Relaxed structures: Fd-3m Si(100) on P42/nmc HfO2(100)

6 cells of Si(100) on 5 of HfO2(100), with [01-3] along [02-1]; the film is strained by +3.8% and +0.0% in the plane and −1.6% along its normal. The learned potential PET-MAD placed the film on the substrate, for up to three pairs of terminations. DFT then relaxed up to 6 Å on each side of the interface, with the rest of the substrate held and the rest of the film rigid, and the same atoms of each slab alone.

The interface (H12Hf55O110Si102), relaxed in r2SCAN+rVV10:
279
Lattice="-7.1284 5.1523 0 -3.5642 -10.3046 0 0 0 56" pbc="T T F"
O -8.911 -4.242 6.505
O -5.346 -4.242 6.505
O -1.782 -4.242 6.505
O -5.346 0.911 6.505
O -1.782 0.911 6.505
O -5.348 -6.962 6.57
O -8.912 -1.81 6.57
O -5.348 -1.81 6.57
O -1.783 -1.81 6.57
O -5.348 3.343 6.57
Hf -3.565 -8.258 6.845
Hf -7.129 -3.106 6.845
Hf -3.565 -3.106 6.845
Hf -7.129 2.046 6.845
Hf -3.565 2.046 6.845
Hf -8.91 -5.628 8.11
Hf -5.346 -5.628 8.11
Hf -8.91 -0.476 8.11
Hf -5.346 -0.476 8.11
Hf -1.782 -0.476 8.11
O -3.563 -9.611 8.357
O -7.129 -6.992 8.404
O -3.565 -6.992 8.404
O -7.127 -4.459 8.357
O -3.563 -4.459 8.357
O -7.129 -1.839 8.404
O -3.565 -1.839 8.404
O -7.127 0.693 8.357
O -3.563 0.693 8.357
O -7.129 3.313 8.404
O -8.912 -6.169 10.17
O -5.348 -6.169 10.17
O -8.912 -1.017 10.17
O -5.348 -1.017 10.17
O -1.784 -1.017 10.17
O -5.346 -8.737 10.326
Hf -3.562 -7.782 10.336
O -8.91 -3.585 10.326
O -5.346 -3.585 10.326
O -1.782 -3.585 10.326
Hf -7.126 -2.63 10.336
Hf -3.562 -2.63 10.336
O -5.346 1.568 10.326
Hf -7.126 2.523 10.336
Hf -3.562 2.522 10.336
O -3.564 -9.266 12.009
O -7.128 -6.69 12.009
O -3.564 -6.69 12.009
Hf -8.911 -5.152 12.009
Hf -5.346 -5.152 12.009
Hf -1.782 -5.152 12.009
O -7.128 -4.114 12.009
O -3.564 -4.114 12.009
O -7.128 -1.538 12.009
O -3.564 -1.538 12.009
Hf -5.346 0 12.009
Hf -1.782 0 12.009
O -7.128 1.038 12.009
O -3.564 1.038 12.009
O -7.128 3.614 12.009
O -5.346 -8.767 13.791
Hf -3.564 -7.729 13.791
O -8.911 -6.191 13.791
O -5.346 -6.191 13.791
O -8.911 -3.615 13.791
O -5.346 -3.615 13.791
O -1.782 -3.615 13.791
Hf -7.129 -2.576 13.791
Hf -3.564 -2.576 13.791
O -8.911 -1.038 13.791
O -5.346 -1.038 13.791
O -1.782 -1.038 13.791
O -5.346 1.538 13.791
Hf -7.128 2.576 13.791
Hf -3.564 2.576 13.791
O -3.564 -9.266 15.574
O -7.128 -6.69 15.574
O -3.564 -6.69 15.574
Hf -8.911 -5.152 15.574
Hf -5.346 -5.152 15.574
Hf -1.782 -5.152 15.574
O -7.128 -4.114 15.574
O -3.564 -4.114 15.574
O -7.128 -1.538 15.574
O -3.564 -1.538 15.574
Hf -5.346 0 15.574
Hf -1.782 0 15.574
O -7.128 1.038 15.574
O -3.564 1.038 15.574
O -7.128 3.614 15.574
O -5.346 -8.767 17.356
Hf -3.564 -7.729 17.356
O -8.911 -6.191 17.356
O -5.346 -6.191 17.356
O -8.911 -3.615 17.356
O -5.346 -3.615 17.356
O -1.782 -3.615 17.356
Hf -7.129 -2.576 17.356
Hf -3.564 -2.576 17.356
O -8.911 -1.038 17.356
O -5.346 -1.038 17.356
O -1.782 -1.038 17.356
O -5.346 1.538 17.356
Hf -7.128 2.576 17.356
Hf -3.564 2.576 17.356
O -3.564 -9.266 19.138
O -7.128 -6.69 19.138
O -3.564 -6.69 19.138
Hf -8.911 -5.152 19.138
Hf -5.346 -5.152 19.138
Hf -1.782 -5.152 19.138
O -7.128 -4.114 19.138
O -3.564 -4.114 19.138
O -7.128 -1.538 19.138
O -3.564 -1.538 19.138
Hf -5.346 0 19.138
Hf -1.782 0 19.138
O -7.128 1.038 19.138
O -3.564 1.038 19.138
O -7.128 3.614 19.138
O -8.922 -3.538 20.701
O -5.367 -6.243 20.835
O -1.757 -3.573 20.819
O -5.375 1.609 20.804
Hf -3.527 -7.684 20.921
Hf -7.192 -2.591 20.871
Hf -3.506 -2.542 20.949
O -1.824 -1.028 20.886
Hf -7.155 2.571 20.931
Hf -3.575 2.552 20.923
O -5.297 -8.798 21.043
O -5.406 -3.647 21.029
O -9.018 -1.005 20.989
O -5.189 -1.041 20.955
O -8.852 -6.174 21.053
Hf -5.371 -5.141 22.583
O -3.524 -4.149 22.564
O -7.11 -1.502 22.598
O -3.647 0.964 22.558
O -3.341 -9.239 22.72
Hf -1.722 0.084 22.656
O -7.12 1.016 22.707
O -6.888 -6.695 22.833
O -3.809 -6.68 22.794
O -7.359 -4.115 22.758
O -7.331 3.646 22.794
Hf -8.941 -5.433 22.945
O -3.266 -1.55 22.893
Hf -5.396 -0.189 22.859
Hf -8.886 -0.113 22.904
O -5.344 -8.912 24.305
O -5.37 -4.082 24.342
Hf -7.061 -2.755 24.337
Hf -3.735 2.234 24.345
Hf -3.495 -7.882 24.43
O -1.852 -3.776 24.433
Hf -3.734 -2.85 24.371
O -8.835 -1.563 24.367
O -5.39 -1.559 24.372
O -5.338 3.575 24.439
O -5.34 1.091 24.501
Hf -7.094 2.334 24.528
O -9.054 -4.076 25.068
O -4.481 -6.496 25.415
O -0.959 -1.347 25.526
Si -2.386 -1.445 26.442
Si -8.829 -4.227 26.801
Si -7.034 -7.761 26.994
Si -4.922 -6.629 27.008
Si -6.703 -3.12 26.996
Si -7.425 0.83 26.963
Si -3.145 0.397 27.925
Si -8.584 -6.306 28.016
Si -3.318 -8.065 28.076
Si -1.695 -2.939 28.132
Si -5.274 -4.602 28.151
Si -6.988 -1.135 28.172
Si -5.025 -0.333 29.317
Si -6.851 3.072 29.312
Si -5.053 -9.053 29.4
Si -3.437 -3.791 29.446
Si -6.955 -5.49 29.537
Si -8.756 -1.973 29.48
Si -5.982 1.354 30.704
Si -6.001 -7.284 30.756
Si -2.514 -5.457 30.823
Si -7.836 -3.731 30.802
Si -4.259 -2.048 30.764
Si -0.635 -0.416 30.772
Si -4.242 -6.365 32.092
Si -9.589 -4.647 32.092
Si -6.025 -2.93 32.092
Si -2.46 -1.213 32.092
Si -7.807 0.505 32.092
Si -4.243 2.222 32.092
Si -3.351 -8.083 33.444
Si -8.697 -6.365 33.444
Si -5.133 -4.648 33.444
Si -1.569 -2.93 33.444
Si -6.915 -1.213 33.444
Si -3.351 0.504 33.444
Si -5.134 -8.941 34.766
Si -6.916 -5.506 34.766
Si -3.352 -3.789 34.766
Si -8.698 -2.071 34.766
Si -5.134 -0.354 34.766
Si -6.916 3.081 34.766
Si -6.024 -7.224 36.118
Si -2.46 -5.507 36.118
Si -7.806 -3.789 36.118
Si -4.242 -2.072 36.118
Si -0.678 -0.354 36.118
Si -6.024 1.363 36.118
Si -4.242 -6.365 37.439
Si -9.589 -4.647 37.439
Si -6.025 -2.93 37.439
Si -2.46 -1.213 37.439
Si -7.807 0.505 37.439
Si -4.243 2.222 37.439
Si -3.351 -8.083 38.791
Si -8.697 -6.365 38.791
Si -5.133 -4.648 38.791
Si -1.569 -2.93 38.791
Si -6.915 -1.213 38.791
Si -3.351 0.504 38.791
Si -5.134 -8.941 40.112
Si -6.916 -5.506 40.112
Si -3.352 -3.789 40.112
Si -8.698 -2.071 40.112
Si -5.134 -0.354 40.112
Si -6.916 3.081 40.112
Si -6.024 -7.224 41.465
Si -2.46 -5.507 41.465
Si -7.806 -3.789 41.465
Si -4.242 -2.072 41.465
Si -0.678 -0.354 41.465
Si -6.024 1.363 41.465
Si -4.242 -6.365 42.786
Si -9.589 -4.647 42.786
Si -6.025 -2.93 42.786
Si -2.46 -1.213 42.786
Si -7.807 0.505 42.786
Si -4.243 2.222 42.786
Si -3.35 -8.08 44.134
Si -8.697 -6.363 44.134
Si -5.133 -4.645 44.134
Si -1.568 -2.928 44.134
Si -6.915 -1.21 44.134
Si -3.35 0.507 44.134
Si -5.121 -8.959 45.453
Si -6.903 -5.525 45.453
Si -3.339 -3.807 45.453
Si -8.685 -2.09 45.453
Si -5.121 -0.372 45.453
Si -6.903 3.063 45.453
Si -6.008 -7.243 46.805
Si -2.444 -5.526 46.805
Si -7.79 -3.808 46.805
Si -4.226 -2.091 46.805
Si -0.662 -0.373 46.805
Si -6.008 1.344 46.805
Si -4.362 -6.1 48.06
Si -9.708 -4.383 48.06
Si -6.144 -2.665 48.06
Si -2.58 -0.948 48.06
Si -7.926 0.77 48.06
Si -4.362 2.487 48.06
H -3.212 -8.212 48.292
H -8.558 -6.494 48.292
H -4.994 -4.777 48.292
H -1.429 -3.059 48.292
H -6.776 -1.342 48.292
H -3.212 0.375 48.292
H -4.123 -6.621 49.43
H -9.469 -4.904 49.43
H -5.905 -3.186 49.43
H -2.341 -1.469 49.43
H -7.687 0.248 49.43
H -4.123 1.966 49.43

The strained slab of Fd-3m Si(100) alone (H12Si102), relaxed in r2SCAN+rVV10:
114
Lattice="-7.1284 5.1523 0 -3.5642 -10.3046 0 0 0 35.84" pbc="T T F"
Si -8.404 0.157 6.442
Si -5.336 -2.571 6.588
Si -10.284 -5.226 6.744
Si -5.087 1.719 6.798
Si -3.268 -6.006 7.079
Si -3.318 -1.621 7.09
Si -6.911 -1.187 7.725
Si -3.281 0.612 7.729
Si -3.145 -8.239 7.804
Si -8.564 -6.423 7.757
Si -5.003 -4.564 7.804
Si -1.618 -3.08 7.787
Si -6.961 3.106 9.038
Si -5.052 -8.909 9.096
Si -6.813 -5.502 9.075
Si -5.189 -0.243 9.082
Si -8.557 -2.147 9.16
Si -3.319 -3.792 9.287
Si -5.962 -7.206 10.464
Si -2.368 -5.562 10.513
Si -7.715 -3.846 10.512
Si -4.243 -1.985 10.496
Si -0.648 -0.334 10.462
Si -6.013 1.448 10.488
Si -4.194 -6.351 11.814
Si -9.541 -4.633 11.814
Si -5.976 -2.916 11.814
Si -2.412 -1.198 11.814
Si -7.759 0.519 11.814
Si -4.194 2.236 11.814
Si -3.303 -8.069 13.166
Si -8.649 -6.351 13.166
Si -5.085 -4.634 13.166
Si -1.521 -2.916 13.166
Si -6.867 -1.199 13.166
Si -3.303 0.519 13.166
Si -5.085 -8.927 14.488
Si -6.868 -5.492 14.488
Si -3.303 -3.775 14.488
Si -8.65 -2.057 14.488
Si -5.085 -0.34 14.488
Si -6.868 3.095 14.488
Si -5.976 -7.21 15.84
Si -2.412 -5.492 15.84
Si -7.758 -3.775 15.84
Si -4.194 -2.057 15.84
Si -0.63 -0.34 15.84
Si -5.976 1.377 15.84
Si -4.194 -6.351 17.161
Si -9.541 -4.633 17.161
Si -5.976 -2.916 17.161
Si -2.412 -1.198 17.161
Si -7.759 0.519 17.161
Si -4.194 2.236 17.161
Si -3.303 -8.069 18.513
Si -8.649 -6.351 18.513
Si -5.085 -4.634 18.513
Si -1.521 -2.916 18.513
Si -6.867 -1.199 18.513
Si -3.303 0.519 18.513
Si -5.085 -8.927 19.834
Si -6.868 -5.492 19.834
Si -3.303 -3.775 19.834
Si -8.65 -2.057 19.834
Si -5.085 -0.34 19.834
Si -6.868 3.095 19.834
Si -5.976 -7.21 21.187
Si -2.412 -5.492 21.187
Si -7.758 -3.775 21.187
Si -4.194 -2.057 21.187
Si -0.63 -0.34 21.187
Si -5.976 1.377 21.187
Si -4.194 -6.351 22.508
Si -9.541 -4.633 22.508
Si -5.976 -2.916 22.508
Si -2.412 -1.198 22.508
Si -7.759 0.519 22.508
Si -4.194 2.236 22.508
Si -3.302 -8.066 23.856
Si -8.649 -6.348 23.856
Si -5.084 -4.631 23.856
Si -1.52 -2.914 23.856
Si -6.867 -1.196 23.856
Si -3.302 0.521 23.856
Si -5.073 -8.945 25.175
Si -6.855 -5.51 25.175
Si -3.291 -3.793 25.175
Si -8.637 -2.075 25.175
Si -5.073 -0.358 25.175
Si -6.855 3.077 25.175
Si -5.96 -7.229 26.527
Si -2.396 -5.511 26.527
Si -7.742 -3.794 26.527
Si -4.178 -2.077 26.527
Si -0.614 -0.359 26.527
Si -5.96 1.358 26.527
Si -4.314 -6.086 27.783
Si -9.66 -4.368 27.783
Si -6.096 -2.651 27.783
Si -2.532 -0.933 27.783
Si -7.878 0.784 27.783
Si -4.314 2.502 27.783
H -3.163 -8.198 28.014
H -8.51 -6.48 28.014
H -4.946 -4.763 28.014
H -1.381 -3.045 28.014
H -6.728 -1.328 28.014
H -3.164 0.39 28.014
H -4.075 -6.607 29.152
H -9.421 -4.89 29.152
H -5.857 -3.172 29.152
H -2.293 -1.455 29.152
H -7.639 0.263 29.152
H -4.075 1.98 29.152
